Relaxed structures: P63mc PbI2(0001) on R3m InSe(0001)

3 cells of PbI2(0001) on 4 of InSe(0001), with [01-10] along [1-210]; the film is strained by +1.6% and +1.6% in the plane and −1.8% along its normal. The learned potential PET-MAD placed the film on the substrate, for up to three pairs of terminations. DFT then relaxed up to 6 Å on each side of the interface, with the rest of the substrate held and the rest of the film rigid, and the same atoms of each slab alone.

The interface (24 I, 24 In, 12 Pb and 24 Se atoms), relaxed in r2SCAN+rVV10:
84
Lattice="8.044 0 0 -4.022 6.9663 0 0 0 64" pbc="T T F"
Se 0.005 0.006 6.89
Se 4.027 0.006 6.89
Se -2.006 3.489 6.89
Se 2.016 3.489 6.89
In 0.005 2.328 8.163
In 4.027 2.328 8.163
In -2.006 5.812 8.163
In 2.016 5.812 8.163
In 0 2.322 10.959
In 4.022 2.322 10.959
In -2.011 5.805 10.959
In 2.011 5.805 10.959
Se 0 0 12.229
Se 4.022 0 12.229
Se -2.011 3.483 12.229
Se 2.011 3.483 12.229
Se 0 2.322 15.333
Se 4.022 2.322 15.333
Se -2.011 5.805 15.333
Se 2.011 5.805 15.333
In 2.011 1.161 16.603
In 6.033 1.161 16.603
In 0 4.644 16.603
In 4.022 4.644 16.603
In 2.011 1.161 19.391
In 6.033 1.161 19.391
In 0 4.644 19.391
In 4.022 4.644 19.391
Se 0 2.322 20.662
Se 4.022 2.322 20.662
Se -2.011 5.805 20.662
Se 2.011 5.805 20.662
Se 2.011 1.161 23.766
Se 6.033 1.161 23.766
Se 0 4.644 23.766
Se 4.022 4.644 23.766
In 4.023 0.002 25.032
In 2.012 3.483 25.03
In 6.032 3.483 25.037
In 4.018 6.964 25.039
In 4.022 0.013 27.824
In -2.005 3.476 27.833
In 2.023 3.469 27.821
In 3.993 6.942 27.837
Se 1.984 1.143 29.086
Se 6.023 1.165 29.129
Se 4.026 4.62 29.119
Se 0.019 4.653 29.076
I 3.215 1.676 32.613
I -0.919 3.942 32.63
I 3.137 6.338 32.591
Pb 1.813 3.991 34.431
Pb -2.216 6.317 34.431
Pb 5.834 1.658 34.477
I 0.511 1.667 36.279
I 4.476 4.016 36.273
I 0.453 6.27 36.276
I 3.16 1.654 39.556
I -0.862 3.976 39.556
I 3.16 6.298 39.556
Pb 0.475 1.657 41.396
Pb 4.497 3.979 41.396
Pb 0.475 6.301 41.396
I 5.84 1.655 43.233
I 1.818 3.977 43.233
I -2.204 6.299 43.233
I 3.158 1.653 46.487
I -0.864 3.975 46.487
I 3.158 6.297 46.487
Pb 5.841 1.653 48.329
Pb 1.819 3.975 48.329
Pb -2.203 6.297 48.329
I 0.477 1.654 50.166
I 4.499 3.976 50.166
I 0.477 6.298 50.166
I 3.163 1.653 53.432
I -0.859 3.975 53.432
I 3.162 6.297 53.432
Pb 0.48 1.655 55.266
Pb 4.502 3.977 55.266
Pb 0.48 6.299 55.266
I 5.841 1.651 57.11
I 1.819 3.973 57.11
I -2.203 6.295 57.11

The strained slab of P63mc PbI2(0001) alone (24 I and 12 Pb atoms), relaxed in r2SCAN+rVV10:
36
Lattice="8.044 0 0 -4.022 6.9663 0 0 0 38.4" pbc="T T F"
I 3.157 1.653 6.945
I -0.865 3.973 6.942
I 3.159 6.297 6.94
Pb 5.838 1.658 8.786
Pb 1.819 3.978 8.784
Pb -2.203 6.301 8.786
I 0.477 1.655 10.618
I 4.5 3.977 10.62
I 0.48 6.297 10.62
I 3.16 1.654 13.907
I -0.862 3.976 13.907
I 3.16 6.298 13.907
Pb 0.475 1.657 15.746
Pb 4.497 3.979 15.746
Pb 0.475 6.301 15.746
I 5.84 1.655 17.583
I 1.818 3.977 17.583
I -2.204 6.299 17.583
I 3.158 1.653 20.837
I -0.864 3.975 20.837
I 3.158 6.297 20.837
Pb 5.841 1.653 22.679
Pb 1.819 3.975 22.679
Pb -2.203 6.297 22.679
I 0.477 1.654 24.516
I 4.499 3.976 24.516
I 0.477 6.298 24.516
I 3.163 1.653 27.783
I -0.859 3.975 27.783
I 3.162 6.297 27.783
Pb 0.48 1.655 29.616
Pb 4.502 3.977 29.616
Pb 0.48 6.299 29.616
I 5.841 1.651 31.46
I 1.819 3.973 31.46
I -2.203 6.295 31.46
